Relaxed structures from a DFT study of CH3CHCH adsorbed on Si-terminated NiSi2(111)

They can include metastable forms and reference structures, such as a clean host or a free molecule. Learned potentials proposed many of the starting structures, and made any amorphous part.

A slab (C3H5Ni36Si72), relaxed in rev-vdW-DF2 with the first 54 atoms held:
116
Lattice="11.5344 0 0 -5.7672 9.9891 0 0 0 27.5" pbc="T T F"
Si 0 2.22 6
Si 3.845 2.22 6
Si 7.69 2.22 6
Si -1.922 5.55 6
Si 1.922 5.55 6
Si 5.767 5.55 6
Si -3.845 8.879 6
Si 0 8.879 6
Si 3.845 8.879 6
Ni 1.922 1.11 6.785
Ni 5.767 1.11 6.785
Ni 9.612 1.11 6.785
Ni 0 4.44 6.785
Ni 3.845 4.44 6.785
Ni 7.69 4.44 6.785
Ni -1.922 7.769 6.785
Ni 1.922 7.769 6.785
Ni 5.767 7.769 6.785
Si 0 0 7.57
Si 3.845 0 7.57
Si 7.69 0 7.57
Si -1.922 3.33 7.57
Si 1.922 3.33 7.57
Si 5.767 3.33 7.57
Si -3.845 6.659 7.57
Si 0 6.659 7.57
Si 3.845 6.659 7.57
Si 1.922 1.11 9.139
Si 5.767 1.11 9.139
Si 9.612 1.11 9.139
Si 0 4.44 9.139
Si 3.845 4.44 9.139
Si 7.69 4.44 9.139
Si -1.922 7.769 9.139
Si 1.922 7.769 9.139
Si 5.767 7.769 9.139
Ni 0 0 9.924
Ni 3.845 0 9.924
Ni 7.69 0 9.924
Ni -1.922 3.33 9.924
Ni 1.922 3.33 9.924
Ni 5.767 3.33 9.924
Ni -3.845 6.659 9.924
Ni 0 6.659 9.924
Ni 3.845 6.659 9.924
Si 0 2.22 10.709
Si 3.845 2.22 10.709
Si 7.69 2.22 10.709
Si -1.922 5.55 10.709
Si 1.922 5.55 10.709
Si 5.767 5.55 10.709
Si -3.845 8.879 10.709
Si 0 8.879 10.709
Si 3.845 8.879 10.709
Si -1.907 3.306 12.268
Si 1.956 3.309 12.28
Si 5.803 3.309 12.281
Si -3.81 6.643 12.271
Si 0.03 6.64 12.274
Si 3.881 6.64 12.271
Si -5.739 9.976 12.274
Si -1.885 9.977 12.278
Si 1.953 9.967 12.274
Ni 0.01 2.212 13.045
Ni 3.888 2.202 13.071
Ni 7.72 2.183 13.09
Ni -1.894 5.519 13.057
Ni 1.957 5.533 13.052
Ni 5.812 5.536 13.063
Ni -3.81 8.865 13.059
Ni 0.035 8.859 13.06
Ni 3.879 8.859 13.053
Si 1.945 1.108 13.814
Si 3.888 4.427 13.848
Si -1.887 7.744 13.823
Si 5.796 1.077 13.89
Si 9.65 1.08 13.882
Si 0.035 4.42 13.853
Si 7.725 4.407 13.866
Si 1.961 7.75 13.853
Si 5.806 7.751 13.854
Si 0.024 2.205 15.423
Si -1.875 5.508 15.438
Si 1.984 5.522 15.424
Si 5.859 5.535 15.449
Si 3.877 8.822 15.431
Si -3.782 8.878 15.422
Si 3.917 2.2 15.473
Si 7.755 2.15 15.482
Si 0.072 8.834 15.454
Ni 1.959 1.169 16.078
Ni 3.937 4.442 16.148
Ni -1.865 7.731 16.101
Ni 5.809 1.046 16.212
Ni 9.706 1.032 16.207
Ni 0.05 4.415 16.161
Ni 7.758 4.378 16.173
Ni 1.978 7.716 16.165
Ni 5.847 7.767 16.163
Si -1.852 3.273 16.919
Si 5.825 3.284 16.905
Si 2.001 3.363 16.877
Si -3.775 6.626 16.906
Si 0.035 6.636 16.88
Si 3.924 6.654 16.884
Si -1.942 9.931 16.931
Si 1.987 9.938 16.926
Si -5.65 9.931 17.008
C 1.471 0.684 18.057
C 2.741 0.016 18.575
H 1.139 1.537 18.671
H -3.195 8.944 18.842
H 3.637 1.797 19.454
C 3.386 0.761 19.738
H 4.312 0.267 20.065
H 2.698 0.808 20.598

A slab (C3H5Ni36Si72), relaxed in rev-vdW-DF2 with the first 54 atoms held:
116
Lattice="11.5344 0 0 -5.7672 9.9891 0 0 0 27.5" pbc="T T F"
Si 0 2.22 6
Si 3.845 2.22 6
Si 7.69 2.22 6
Si -1.922 5.55 6
Si 1.922 5.55 6
Si 5.767 5.55 6
Si -3.845 8.879 6
Si 0 8.879 6
Si 3.845 8.879 6
Ni 1.922 1.11 6.785
Ni 5.767 1.11 6.785
Ni 9.612 1.11 6.785
Ni 0 4.44 6.785
Ni 3.845 4.44 6.785
Ni 7.69 4.44 6.785
Ni -1.922 7.769 6.785
Ni 1.922 7.769 6.785
Ni 5.767 7.769 6.785
Si 0 0 7.57
Si 3.845 0 7.57
Si 7.69 0 7.57
Si -1.922 3.33 7.57
Si 1.922 3.33 7.57
Si 5.767 3.33 7.57
Si -3.845 6.659 7.57
Si 0 6.659 7.57
Si 3.845 6.659 7.57
Si 1.922 1.11 9.139
Si 5.767 1.11 9.139
Si 9.612 1.11 9.139
Si 0 4.44 9.139
Si 3.845 4.44 9.139
Si 7.69 4.44 9.139
Si -1.922 7.769 9.139
Si 1.922 7.769 9.139
Si 5.767 7.769 9.139
Ni 0 0 9.924
Ni 3.845 0 9.924
Ni 7.69 0 9.924
Ni -1.922 3.33 9.924
Ni 1.922 3.33 9.924
Ni 5.767 3.33 9.924
Ni -3.845 6.659 9.924
Ni 0 6.659 9.924
Ni 3.845 6.659 9.924
Si 0 2.22 10.709
Si 3.845 2.22 10.709
Si 7.69 2.22 10.709
Si -1.922 5.55 10.709
Si 1.922 5.55 10.709
Si 5.767 5.55 10.709
Si -3.845 8.879 10.709
Si 0 8.879 10.709
Si 3.845 8.879 10.709
Si -1.889 3.311 12.278
Si 1.955 3.309 12.273
Si 5.802 3.309 12.274
Si -3.811 6.641 12.273
Si 0.032 6.64 12.273
Si 3.878 6.64 12.263
Si -5.733 9.97 12.273
Si -1.889 9.97 12.277
Si 1.956 9.973 12.275
Ni 0.036 2.198 13.065
Ni 3.88 2.203 13.062
Ni 7.727 2.2 13.071
Ni -1.888 5.53 13.066
Ni 1.963 5.532 13.055
Ni 5.797 5.532 13.055
Ni -3.812 8.857 13.063
Ni 0.04 8.857 13.062
Ni 3.88 8.851 13.056
Si 9.651 1.083 13.835
Si 0.041 4.419 13.831
Si 7.724 4.421 13.833
Si 1.963 1.087 13.853
Si 5.804 1.087 13.855
Si 3.882 4.42 13.853
Si 1.962 7.746 13.853
Si 5.804 7.747 13.853
Si -1.884 7.75 13.854
Si 3.904 2.195 15.446
Si 1.979 5.518 15.431
Si 5.82 5.52 15.432
Si -3.793 8.844 15.447
Si 0.063 8.846 15.446
Si 3.901 8.846 15.433
Si 0.063 2.184 15.462
Si 7.75 2.19 15.476
Si -1.867 5.524 15.465
Ni 9.672 1.064 16.117
Ni 0.067 4.413 16.113
Ni 7.733 4.418 16.115
Ni 1.989 1.074 16.16
Ni 5.82 1.076 16.161
Ni 3.899 4.412 16.163
Ni -1.864 7.747 16.162
Ni 1.981 7.735 16.163
Ni 5.82 7.737 16.163
Si -1.854 3.304 16.916
Si 1.966 3.304 16.89
Si 5.832 3.308 16.893
Si -3.79 6.618 16.894
Si 0.055 6.614 16.89
Si 3.901 6.628 16.863
Si -5.72 9.963 16.893
Si -1.864 9.959 16.87
Si 1.992 9.963 16.893
C 9.57 3.27 18.772
H 8.684 2.763 19.183
H -0.186 4.314 19.2
C -1.068 3.81 19.616
C -1.165 3.785 21.107
H 9.467 3.262 21.45
H -0.282 3.288 21.543
H -1.174 4.809 21.514

A slab (C3H5Ni36Si72), relaxed in rev-vdW-DF2 with the first 54 atoms held:
116
Lattice="11.5344 0 0 -5.7672 9.9891 0 0 0 27.5" pbc="T T F"
Si 0 2.22 6
Si 3.845 2.22 6
Si 7.69 2.22 6
Si -1.922 5.55 6
Si 1.922 5.55 6
Si 5.767 5.55 6
Si -3.845 8.879 6
Si 0 8.879 6
Si 3.845 8.879 6
Ni 1.922 1.11 6.785
Ni 5.767 1.11 6.785
Ni 9.612 1.11 6.785
Ni 0 4.44 6.785
Ni 3.845 4.44 6.785
Ni 7.69 4.44 6.785
Ni -1.922 7.769 6.785
Ni 1.922 7.769 6.785
Ni 5.767 7.769 6.785
Si 0 0 7.57
Si 3.845 0 7.57
Si 7.69 0 7.57
Si -1.922 3.33 7.57
Si 1.922 3.33 7.57
Si 5.767 3.33 7.57
Si -3.845 6.659 7.57
Si 0 6.659 7.57
Si 3.845 6.659 7.57
Si 1.922 1.11 9.139
Si 5.767 1.11 9.139
Si 9.612 1.11 9.139
Si 0 4.44 9.139
Si 3.845 4.44 9.139
Si 7.69 4.44 9.139
Si -1.922 7.769 9.139
Si 1.922 7.769 9.139
Si 5.767 7.769 9.139
Ni 0 0 9.924
Ni 3.845 0 9.924
Ni 7.69 0 9.924
Ni -1.922 3.33 9.924
Ni 1.922 3.33 9.924
Ni 5.767 3.33 9.924
Ni -3.845 6.659 9.924
Ni 0 6.659 9.924
Ni 3.845 6.659 9.924
Si 0 2.22 10.709
Si 3.845 2.22 10.709
Si 7.69 2.22 10.709
Si -1.922 5.55 10.709
Si 1.922 5.55 10.709
Si 5.767 5.55 10.709
Si -3.845 8.879 10.709
Si 0 8.879 10.709
Si 3.845 8.879 10.709
Si -1.89 3.31 12.263
Si 1.957 3.311 12.273
Si 5.799 3.31 12.273
Si -3.811 6.642 12.275
Si 0.034 6.64 12.273
Si 3.879 6.64 12.277
Si -5.732 9.968 12.274
Si -1.889 9.97 12.278
Si 1.955 9.968 12.273
Ni 0.03 2.202 13.055
Ni 3.88 2.2 13.065
Ni 7.731 2.202 13.055
Ni -1.887 5.521 13.056
Ni 1.955 5.527 13.063
Ni 5.807 5.527 13.062
Ni -3.807 8.859 13.071
Ni 0.036 8.857 13.065
Ni 3.88 8.862 13.062
Si 1.957 1.091 13.834
Si 5.808 1.089 13.831
Si -1.883 7.741 13.834
Si 9.65 1.09 13.853
Si 0.037 4.416 13.853
Si 3.884 4.42 13.854
Si 7.729 4.416 13.854
Si 1.963 7.746 13.853
Si 5.804 7.746 13.855
Si 0.053 2.189 15.433
Si 7.746 2.188 15.431
Si -1.866 5.515 15.433
Si 1.974 5.514 15.447
Si 5.83 5.516 15.447
Si 3.904 8.854 15.446
Si 3.901 2.194 15.465
Si -3.784 8.849 15.476
Si 0.062 8.842 15.463
Ni 1.966 1.088 16.116
Ni 5.834 1.083 16.113
Ni -1.863 7.722 16.116
Ni 9.667 1.081 16.163
Ni 0.053 4.406 16.163
Ni 3.903 4.417 16.162
Ni 7.748 4.404 16.163
Ni 1.988 7.733 16.16
Ni 5.82 7.735 16.161
Si -1.867 3.298 16.863
Si 1.977 3.288 16.894
Si 5.822 3.283 16.89
Si -3.776 6.632 16.893
Si 0.047 6.633 16.893
Si 3.903 6.629 16.87
Si -5.702 9.967 16.893
Si -1.855 9.962 16.916
Si 1.966 9.963 16.889
C -1.957 9.91 18.772
H 5.602 0.941 19.204
H -2.844 9.404 19.182
C 4.719 0.437 19.618
C 4.634 0.387 21.108
H 4.64 1.405 21.532
H -2.04 9.859 21.45
H -0.254 9.862 21.53

A slab (C3H5Ni36Si72), relaxed in rev-vdW-DF2 with the first 54 atoms held:
116
Lattice="11.5344 0 0 -5.7672 9.9891 0 0 0 27.5" pbc="T T F"
Si 0 2.22 6
Si 3.845 2.22 6
Si 7.69 2.22 6
Si -1.922 5.55 6
Si 1.922 5.55 6
Si 5.767 5.55 6
Si -3.845 8.879 6
Si 0 8.879 6
Si 3.845 8.879 6
Ni 1.922 1.11 6.785
Ni 5.767 1.11 6.785
Ni 9.612 1.11 6.785
Ni 0 4.44 6.785
Ni 3.845 4.44 6.785
Ni 7.69 4.44 6.785
Ni -1.922 7.769 6.785
Ni 1.922 7.769 6.785
Ni 5.767 7.769 6.785
Si 0 0 7.57
Si 3.845 0 7.57
Si 7.69 0 7.57
Si -1.922 3.33 7.57
Si 1.922 3.33 7.57
Si 5.767 3.33 7.57
Si -3.845 6.659 7.57
Si 0 6.659 7.57
Si 3.845 6.659 7.57
Si 1.922 1.11 9.139
Si 5.767 1.11 9.139
Si 9.612 1.11 9.139
Si 0 4.44 9.139
Si 3.845 4.44 9.139
Si 7.69 4.44 9.139
Si -1.922 7.769 9.139
Si 1.922 7.769 9.139
Si 5.767 7.769 9.139
Ni 0 0 9.924
Ni 3.845 0 9.924
Ni 7.69 0 9.924
Ni -1.922 3.33 9.924
Ni 1.922 3.33 9.924
Ni 5.767 3.33 9.924
Ni -3.845 6.659 9.924
Ni 0 6.659 9.924
Ni 3.845 6.659 9.924
Si 0 2.22 10.709
Si 3.845 2.22 10.709
Si 7.69 2.22 10.709
Si -1.922 5.55 10.709
Si 1.922 5.55 10.709
Si 5.767 5.55 10.709
Si -3.845 8.879 10.709
Si 0 8.879 10.709
Si 3.845 8.879 10.709
Si -1.884 3.307 12.28
Si 1.957 3.314 12.275
Si 5.801 3.307 12.271
Si -3.812 6.639 12.279
Si 0.03 6.634 12.279
Si 3.875 6.642 12.274
Si -5.743 9.984 12.267
Si -1.898 9.971 12.275
Si 1.951 9.967 12.273
Ni -3.836 8.872 13.04
Ni 0.049 2.206 13.088
Ni 3.88 2.199 13.054
Ni 7.725 2.19 13.063
Ni -1.886 5.518 13.067
Ni 1.956 5.53 13.063
Ni 5.798 5.526 13.052
Ni 0.029 8.856 13.062
Ni 3.88 8.866 13.06
Si 7.722 4.411 13.85
Si -1.912 7.748 13.808
Si 1.958 7.75 13.836
Si 1.97 1.089 13.886
Si 5.802 1.086 13.856
Si 9.658 1.094 13.863
Si 0.042 4.426 13.884
Si 3.88 4.415 13.855
Si 5.8 7.747 13.851
Si 3.913 2.221 15.434
Si 7.75 2.155 15.446
Si 5.821 5.51 15.424
Si 0.023 8.825 15.431
Si -3.827 8.866 15.415
Si 3.899 8.856 15.44
Si 0.103 2.193 15.48
Si -1.865 5.492 15.465
Si 1.998 5.514 15.46
Ni -1.969 7.703 16.064
Ni 1.971 7.744 16.123
Ni 5.814 1.046 16.166
Ni 2.049 1.06 16.213
Ni 9.704 1.084 16.167
Ni 0.082 4.431 16.202
Ni 3.919 4.422 16.167
Ni 7.737 4.364 16.153
Ni 5.807 7.739 16.159
Si -1.848 3.303 16.899
Si 2.002 3.296 16.928
Si 5.814 3.265 16.889
Si 3.879 6.642 16.886
Si 7.694 6.582 16.872
Si 0.027 6.701 16.937
Si -5.678 9.957 16.918
Si 1.996 9.956 16.888
Si -1.798 9.895 17.022
C -1.848 8.334 18.049
C -0.722 7.436 18.589
H -2.774 8.278 18.647
H -1.205 6.563 19.07
H 0.768 8.936 19.142
C 0.236 8.08 19.585
H 0.992 7.358 19.933
H -0.319 8.452 20.462
